Relaxed structures: amorphous Si52Al29Zr10B9 oxynitride with 16% N

A learned potential made each cell by melting and quenching, and DFT then relaxed it at 0 K.

A cell of the glass, with its volume free (Al11B3N10O52Si19Zr4), relaxed in r2SCAN+rVV10:
99
Lattice="10.6116 0 0 0 10.6116 0 0 0 10.6116" pbc="T T T"
Al 9.558 6.892 0.008
O 7.098 3.582 0.072
O 9.242 0.426 0.197
O 2.548 6.068 0.448
N 4.735 7.829 0.466
Si 4.198 6.162 0.604
O 1.145 0.41 0.718
O 5.139 2.033 0.691
O 1.615 8.376 0.832
Si 8.272 4.272 0.93
O 9.511 3.338 1.35
Al 10.151 0.044 1.627
O 10.163 6.777 1.621
Zr 2.809 10.21 1.709
O 5.057 10.325 1.791
O 4.582 5.433 1.962
Si 5.083 8.674 1.964
O 7.585 4.86 2.281
Al 5.046 1.56 2.377
O 8.968 9.53 2.386
O 3.235 1.475 2.555
Zr 1.11 7.356 2.592
O 6.541 8.307 2.564
O 10.339 1.262 2.854
Si 9.739 2.723 2.864
N 3.652 8.494 2.9
O 1.042 9.617 2.971
O 5.679 3.123 3.203
O 2.138 5.711 3.334
Si 7.738 9.156 3.292
O 8.193 2.567 3.417
Si 7.13 3.818 3.505
Al 3.84 5.123 3.492
O 0.014 3.764 3.67
O 4.843 0.838 4.292
Al 3.169 1.701 4.304
O 0.09 7.218 4.304
Al 1.317 4.544 4.374
O 8.155 7.988 4.48
N 7.058 10.247 4.46
N 3.047 3.633 4.627
O 4.5 6.333 4.62
Si 1.022 10.056 4.575
Al 3.794 8.114 4.66
B 5.651 10.447 4.749
O 1.804 0.813 4.893
N 7.464 4.5 5.056
O 2.128 8.872 5.143
Si 9.702 8.007 5.243
N 10.13 9.71 5.348
N 5.106 9.329 5.649
Al 6.878 8.565 5.807
O 9.382 2.449 6.029
O 1.008 5.044 6.009
Zr 8.606 0.529 6.093
Si 8.024 3.329 6.2
Al 7.858 5.883 6.227
Si 3.359 3.627 6.291
Al 4.758 6.285 6.375
O 4.154 2.236 6.545
O 6.418 6.904 6.456
O 9.136 7.088 6.506
O 3.425 7.432 6.49
N 6.977 2.059 6.562
Si 2.186 8.456 6.804
O 7.891 9.36 6.958
B 0.931 4.379 7.147
O 1.938 3.245 7.223
N 4.211 4.774 7.223
O 0.736 8.008 7.158
Si 5.557 1.922 7.338
Si 4.576 9.72 7.279
O 2.941 9.811 7.348
O 8.205 4.541 7.429
O 5.239 0.452 7.824
O 9.204 0.347 8.117
Zr 9.694 8.816 8.225
O 0.273 4.548 8.264
O 5.053 8.69 8.446
B 2.162 2.678 8.587
O 5.44 2.94 8.774
Si 4.319 4.268 8.842
Al 9.296 4.275 8.839
O 1.666 1.504 8.896
O 2.847 7.721 9.127
O 0.66 9.703 9.115
O 9.233 2.652 9.266
O 2.995 3.456 9.328
Si 8.772 1.147 9.49
O 7.111 1.17 9.587
O 0.369 6.866 9.601
O 8.692 8.067 9.692
Si 4.048 8.711 9.748
Si 1.689 0.1 9.788
O 4.808 5.34 9.903
Si 6.228 2.33 10.232
Si 1.755 7.27 10.243
N 3.266 10.157 10.208
O 8.848 5.263 10.322

A cell of the glass, with its volume free (Al11B3N10O54Si20Zr4), relaxed in r2SCAN+rVV10:
102
Lattice="10.8088 0 0 0 10.8088 0 0 0 10.8088" pbc="T T T"
Al 5.307 2.763 0.178
O 10.423 6.304 0.211
O 2.927 6.196 0.3
O 10.258 3.643 0.388
O 4.161 9.826 0.376
O 6.734 3.801 0.468
O 8.099 0.552 0.64
Si 5.968 7.302 1.083
Si 10.279 5.032 1.232
O 6.776 5.922 1.346
O 6.777 8.667 1.379
O 0.306 1.323 1.499
Si 1.989 1.565 1.456
N 5.124 1.74 1.634
Si 3.123 6.695 1.832
O 0.259 9.794 1.809
O 4.583 7.456 1.867
O 2.319 3.023 2.046
B 10.528 0.19 2.074
Al 7.403 4.329 2.084
O 0.828 5.159 2.083
O 2.059 7.861 2.062
Zr 4.645 10.602 2.14
Si 7.95 0.681 2.242
O 9.001 4.939 2.229
N 2.662 0.441 2.539
O 7.498 2.288 2.66
Si 0.817 8.603 2.778
B 7.155 8.898 2.757
O 9.433 0.389 2.861
Si 1.893 4.293 2.932
N 3.249 5.38 2.914
Si 5.833 2.371 3.044
N 6.877 10.34 3.047
O 5.862 4.093 3.12
O 10.452 7.611 3.103
N 7.512 7.772 3.588
Si 4.544 4.987 3.951
O 1.441 9.343 4.092
O 4.146 9.969 4.103
Si 2.589 10.507 4.095
Al 9.23 7.147 4.176
O 1.28 3.883 4.338
N 5.468 1.625 4.447
O 5.223 6.354 4.435
O 4.022 3.862 4.937
Si 6.491 7.285 4.916
O 9.846 5.607 5.026
Zr 6.238 10.608 5.229
O 2.218 0.465 5.522
Al 0.585 4.903 5.515
O 8.119 0.265 5.57
O 6.036 8.67 5.597
O 7.38 6.112 5.684
O 10.446 0.841 5.776
B 9.104 1.141 5.834
O 9.304 7.859 5.828
Al 4.872 2.595 5.856
O 8.759 2.44 6.172
Si 0.938 0.281 6.544
O 1.486 5.973 6.528
Al 9.027 6.184 6.536
O 5.348 1.003 6.917
O 5.588 3.776 6.936
O 10.753 4.074 7.087
Al 6.61 5.202 7.222
Al 9.95 8.544 7.27
N 0.62 9.595 7.347
Si 9.295 3.368 7.377
O 8.331 4.689 7.377
O 5.996 6.781 7.533
O 3.353 2.734 8.032
Al 0.726 5.555 8.005
O 8.742 9.562 7.997
N 1.22 1.061 8.14
N 10.046 6.79 8.222
Si 5.395 0.748 8.522
Al 4.713 3.794 8.529
O 9.371 2.537 8.745
O 3.789 5.54 8.679
Al 4.831 7.002 8.71
O 3.773 0.296 8.926
Si 2.601 1.635 8.936
O 3.949 8.444 8.887
Si 0.729 10.322 8.874
O 6.177 4.685 9.048
O 6.342 10.442 9.103
O 5.532 2.152 9.336
O 1.453 4.742 9.406
Si 9.401 6.776 9.842
Si 3.433 9.622 9.783
Zr 8.237 9.977 9.785
O 10.28 10.767 9.845
O 1.822 9.645 9.868
Si 2.919 5.054 9.99
O 8.269 5.625 9.973
Zr 10.684 2.06 10.18
O 5.787 6.835 10.304
O 8.735 8.164 10.331
O 3.986 3.854 10.422
Si 6.782 5.296 10.421
N 2.044 1.729 10.533

A cell of the glass, with its volume free (Al10B4N10O52Si19Zr4), relaxed in r2SCAN+rVV10:
99
Lattice="10.6889 0 0 0 10.6889 0 0 0 10.6889" pbc="T T T"
O 10.166 0.564 0.088
O 4.717 7.197 0.063
O 4.594 9.484 0.104
O 9.76 3.114 0.439
O 4.106 1.865 0.597
O 7.286 9.314 0.576
O 5.549 4.417 0.739
Si 1.693 5.235 0.708
O 2.75 4.032 0.939
B 9.897 4.065 1.408
O 2.355 6.562 1.355
O 9.923 9.109 1.523
N 0.295 4.909 1.656
O 1.982 0.234 1.752
Zr 5.894 8.788 1.796
Al 5.217 1.656 1.922
Zr 0.13 0.302 2.028
O 6.886 2.104 1.988
Si 5.583 5.291 2.089
O 6.621 6.617 2.064
O 8.723 4.29 2.301
O 5.024 10.591 2.251
Al 3.344 0.259 2.794
Si 3.039 6.698 2.789
O 4.004 8.032 2.758
Si 7.551 3.184 2.949
O 4.199 5.526 2.854
O 10.24 1.966 3.019
Si 9.655 8.495 3.015
O 6.484 4.42 3.137
Al 7.979 5.949 3.126
O 9.67 6.83 3.188
O 8.064 8.746 3.34
O 4.096 1.839 3.411
Al 0.462 5.551 3.408
O 10.591 9.647 3.771
N 1.773 6.718 3.867
O 2.827 9.881 4.099
O 5.795 9.017 4.187
O 1.668 1.639 4.351
Si 0.222 2.497 4.418
O 7.974 2.765 4.395
Al 4.101 8.695 4.461
N 0.676 4.121 4.638
O 7.516 6.128 4.744
Si 7.299 9.278 4.735
O 7.69 0.09 4.896
Al 3.325 2.139 4.981
Zr 1.259 10.479 5.374
Al 8.289 1.535 5.567
Al 1.822 7.201 5.607
N 10.181 1.672 5.791
N 3.526 7.793 5.879
O 3.242 0.665 6.016
O 7.615 8.369 6.021
O 0.503 8.453 6.023
Si 1.635 4.287 6.144
N 3.211 3.519 6.201
Si 7.194 6.781 6.158
O 1.575 5.818 6.602
O 5.635 6.715 6.61
O 9.03 3.905 6.847
B 4.305 7.121 6.838
O 7.786 1.687 7.202
Si 10.13 2.726 7.218
O 5.293 2.255 7.346
O 0.886 3.433 7.309
O 8.132 6.109 7.272
N 1.481 10.247 7.432
Si 3.025 0.223 7.599
B 8.883 5.022 7.636
Si 0.407 8.971 7.618
Si 3.837 2.92 7.725
O 4.177 9.977 8.125
N 3.862 6.838 8.227
O 2.965 1.656 8.34
Si 6.61 1.841 8.261
O 9.717 9.386 8.313
O 0.923 7.606 8.396
O 9.995 2.034 8.678
O 9.581 5.071 8.784
O 6.226 8.249 8.896
O 6.537 0.482 9.136
Si 2.357 6.968 9.067
O 6.122 5.551 9.205
Si 5.332 6.939 9.162
Al 5.498 9.822 9.216
N 3.995 3.699 9.274
O 6.705 3.06 9.367
Al 10.514 6.345 9.388
Si 5.583 4.145 9.808
N 1.491 5.706 9.798
O 2.646 8.264 10.085
Si 10.587 2.069 10.161
Zr 9.025 9.262 10.245
O 1.496 2.293 10.32
O 9.511 7.436 10.274
Si 3.058 2.855 10.543
B 3.876 8.341 10.598

A cell of the glass, with its volume free (Al11B3N10O52Si20Zr3), relaxed in r2SCAN+rVV10:
99
Lattice="10.5667 0 0 0 10.5667 0 0 0 10.5667" pbc="T T T"
O 9.505 4.154 0.014
O 5.391 5.948 0.231
O 6.888 8.138 0.216
Si 1.986 3.604 0.415
Al 6.081 9.597 0.364
Al 9.565 5.872 0.723
O 6.258 1.969 0.783
O 7.853 5.852 1.041
Si 3.333 8.425 1.052
O 10.392 9.968 1.052
O 8.907 1.793 1.248
N 3.41 4.227 1.162
Si 9.815 3.129 1.278
O 2.398 9.709 1.274
O 0.856 3.05 1.511
O 4.789 9.072 1.511
O 7.249 10.353 1.589
Si 7.429 1.454 1.75
Si 1.036 10.076 2.1
O 2.955 7.288 2.155
O 10.198 6.328 2.327
O 9.258 3.823 2.637
B 3.597 3.908 2.559
O 8.654 8.25 2.823
O 1.209 0.887 2.87
O 4.518 0.773 3.018
O 4.836 3.446 2.988
Si 7.796 9.591 3.039
O 6.927 1.94 3.213
Si 10.135 7.724 3.225
N 0.907 8.712 3.207
Al 4.811 9.649 3.268
O 8.819 0.169 3.49
Si 5.331 2.025 3.539
N 2.537 3.948 3.624
Si 2.401 7.918 3.568
Al 1.66 2.25 3.839
Zr 8.867 5.295 3.827
O 6.432 9.342 3.816
O 6.959 5.352 4.132
O 3.545 8.865 4.146
O 2.092 6.615 4.546
O 9.943 6.996 4.704
Si 2.871 5.117 4.818
Al 9.256 0.777 5.018
O 4.445 5.441 5.016
N 2.578 1.459 5.246
O 5.3 1.867 5.225
N 0.182 1.964 5.305
O 9.718 4.525 5.478
Si 6.018 5.379 5.459
O 8.272 2.235 5.581
B 1.384 1.403 5.978
Si 9.643 3.054 6.109
O 9.005 10.075 6.103
Si 3.939 1.447 6.246
O 6.418 6.726 6.25
O 1.165 8.732 6.186
Al 6.645 2.445 6.341
O 2.185 5.003 6.312
O 6.375 4.122 6.384
Zr 0.706 6.866 6.405
N 4.206 10.532 7.099
O 1.352 0.829 7.23
O 3.921 2.741 7.211
O 6.628 1.141 7.458
O 9.369 7.944 7.523
N 6.841 9.059 7.536
Si 8.534 9.454 7.5
Zr 2.358 9.513 7.588
O 9.422 3.014 7.728
Al 2.876 4.037 7.723
Si 6.382 7.423 7.707
O 2.243 7.349 7.904
Si 5.762 10.391 7.918
O 1.317 3.272 8.029
O 10.139 5.648 7.97
O 4.819 7.502 8.178
Si 9.098 6.769 8.652
Al 8.832 1.634 8.821
N 7.404 6.51 8.827
N 8.985 10.372 8.822
Al 1.476 1.635 8.882
Al 0.019 4.139 8.925
Si 3.493 6.832 8.855
N 3.599 5.172 8.994
O 1.505 10.237 9.263
O 7.548 2.544 9.467
O 5.505 10.378 9.525
O 10.441 1.699 9.706
O 5.436 3.506 9.802
Al 10.403 10.4 9.956
O 2.51 2.342 10.106
O 9.795 7.068 10.068
B 6.428 2.665 10.161
O 1.194 4.75 10.156
O 3.292 7.816 10.152
Si 4.481 4.659 10.385
Si 6.882 6.571 10.547

A cell of the glass, with its volume free (Al11B3N10O52Si19Zr4), relaxed in r2SCAN+rVV10:
99
Lattice="10.638 0 0 0 10.638 0 0 0 10.638" pbc="T T T"
N 5.863 1.162 0.112
O 0.978 5.848 0.139
Si 5.912 2.852 0.418
Al 5.088 6.732 0.521
Al 9.117 0.679 0.824
Al 2.09 7.725 0.868
Si 1.383 2.014 1.052
N 6.254 8.115 1.072
O 8.737 9.67 1.42
Zr 6.471 10.321 1.397
Al 9.534 8.136 1.461
Si 1.23 5.116 1.59
N 10.582 1.279 1.727
N 1.766 3.49 1.729
O 0.556 8.044 1.924
O 7.872 1.199 2.05
O 5.841 3.235 2.039
O 2.157 0.716 2.142
O 2.927 8.759 2.133
O 10.353 5.319 2.225
N 2.393 6.224 2.231
N 5.491 6.035 2.524
O 8.351 7.085 2.543
Si 6.638 7.415 2.53
O 4.803 10.633 2.472
B 0.783 0.684 2.732
O 7.897 4.618 2.7
Si 3.322 10.196 2.746
Si 6.281 4.437 3.016
Si 9.071 5.619 3.117
Si 3.744 5.957 3.319
Al 1.793 7.751 3.414
Al 2.401 3.415 3.518
O 3.827 4.39 3.643
O 6.504 8.59 3.631
Zr 9.022 1.004 3.76
N 0.472 0.515 4.082
O 0.975 4.023 4.318
O 2.817 10.036 4.28
O 2.796 1.978 4.448
N 3.257 7.122 4.447
O 7.974 10.186 4.544
O 6.397 4.347 4.632
O 0.495 7.923 4.559
O 9.384 5.936 4.661
B 7.288 9.027 4.699
Si 1.958 0.62 4.975
O 8.791 2.416 5.034
O 5.296 6.173 5.544
Si 10.455 6.865 5.53
B 6.332 5.294 5.665
Si 4.208 7.303 5.825
O 7.389 8.2 5.753
Si 1.047 4.299 5.899
O 4.867 2.299 6.033
O 4.708 8.822 6.109
O 0.924 5.887 6.204
Si 3.293 2.341 6.351
O 2.52 3.79 6.361
N 2.241 0.971 6.588
Si 9.175 2.656 6.607
O 10.448 3.629 6.696
O 7.186 5.389 6.671
O 9.702 7.618 6.75
Si 8.246 8.218 7.124
O 9.706 1.261 7.243
Al 6.123 2.488 7.224
O 7.813 3.083 7.359
O 3.661 7.132 7.491
Al 3.956 8.985 7.649
O 8.359 9.736 7.647
O 2.19 9.219 7.739
O 6.396 0.998 8.032
O 5.437 3.905 8.138
O 3.49 2.33 8.212
O 7.605 7.388 8.33
Si 9.317 0.173 8.354
O 0.05 9.946 8.617
Zr 2.468 0.58 8.656
Zr 7.371 4.958 8.675
O 0.953 7.117 8.696
Si 1.09 8.746 8.824
O 2.91 4.766 8.889
Al 2.743 6.433 8.859
N 4.263 10.238 8.907
Si 4.053 3.68 8.978
O 9.289 5.093 9.002
Si 5.807 0.234 9.295
Al 10.263 6.268 9.713
O 8.966 0.825 9.771
O 6.742 9.615 9.866
O 6.252 6.248 9.97
Al 7.265 7.859 10.018
O 1.671 1.644 10.189
O 7.088 3.621 10.281
O 1.651 8.988 10.305
O 3.492 7.051 10.422
O 4.447 3.445 10.528
O 9.129 7.464 10.505

A cell of the glass, with its volume free (Al10B4N10O52Si19Zr4), relaxed in r2SCAN+rVV10:
99
Lattice="10.8647 0 0 0 10.8647 0 0 0 10.8647" pbc="T T T"
O 7.97 7.272 0.146
N 3.453 5.045 0.212
O 1.972 8.707 0.199
O 6.196 1.783 0.731
Al 7.668 0.834 0.756
Al 9.133 6.129 1.039
Si 1.162 9.93 0.953
O 5.471 6.278 1.064
O 2.418 0.061 1.25
Zr 6.519 8.386 1.245
O 4.408 9.198 1.419
O 7.21 10.167 1.424
O 10.173 7.391 1.633
O 8.953 1.429 1.865
Al 4.178 5.22 1.921
Si 5.614 2.449 2.064
O 8.326 5.045 2.146
O 4.557 3.593 2.217
Al 3.725 10.62 2.316
N 0.407 9.465 2.408
B 10.413 8.265 2.606
O 7.438 7.821 2.841
O 4.746 1.186 2.86
B 9.36 0.97 2.966
O 6.901 2.848 2.963
O 3.409 6.104 3.178
Si 7.552 4.309 3.32
O 1.552 0.701 3.634
O 6.257 5.209 3.81
Si 0.394 10.438 3.85
N 9.936 8.198 4.001
N 9.763 0.443 4.117
B 3.669 7.052 4.069
O 3.925 10.246 4.084
O 1.484 3.525 4.212
Si 8.274 8.145 4.215
O 0.606 6.031 4.331
O 4.971 7.423 4.425
Si 4.634 0.879 4.534
O 8.456 3.945 4.596
O 2.671 7.769 4.72
Al 1.781 1.959 4.798
O 7.737 9.544 4.812
Si 6.145 6.398 4.896
Al 0.585 7.652 4.99
O 6.112 0.919 5.107
Si 0.86 4.683 5.101
O 1.074 9.565 5.117
O 7.603 7.021 5.224
Al 2.869 9.414 5.293
N 3.508 1.701 5.524
Zr 7.962 0.402 5.649
O 0.697 1.6 6.121
Si 8.924 3.818 6.14
O 10.491 4.232 6.071
O 2.026 5.015 6.331
O 5.656 5.811 6.345
O 8.702 2.23 6.59
O 0.696 7.366 6.726
O 3.613 10.149 6.694
Si 3.49 0.892 7.054
O 5.498 3.245 7.217
Zr 4.076 4.553 7.23
O 8.075 4.695 7.159
Si 1.448 6.173 7.444
O 7.366 10.521 7.38
O 5.161 8.281 7.512
Si 0.68 1.097 7.607
Al 6.909 5.808 7.722
O 3.02 6.645 7.792
B 5.853 2.206 8.049
N 10.142 0.512 8.207
N 2.215 1.026 8.21
N 4.818 1.136 8.169
O 7.806 7.162 8.321
Zr 5.753 10.006 8.314
Si 4.412 7.226 8.43
Al 8.779 1.963 8.489
O 0.65 5.467 8.619
O 7.022 2.138 8.687
O 3.099 3.85 8.699
N 5.29 5.743 8.836
O 9.937 3.228 8.878
O 9.351 9.036 9.499
Al 3.47 1.032 9.597
Si 10.746 4.402 9.644
Si 8.047 8.086 9.575
Si 9.829 10.576 9.662
O 6.733 9.082 9.855
O 4 10.227 9.897
O 8.609 0.723 10.131
N 4.213 7.641 10.054
Si 2.731 3.728 10.322
O 1.119 3.693 10.453
Si 4.671 6.022 10.496
O 9.809 5.243 10.607
O 3.353 2.288 10.734
O 0.165 10.607 10.744
Si 3.556 8.957 10.842
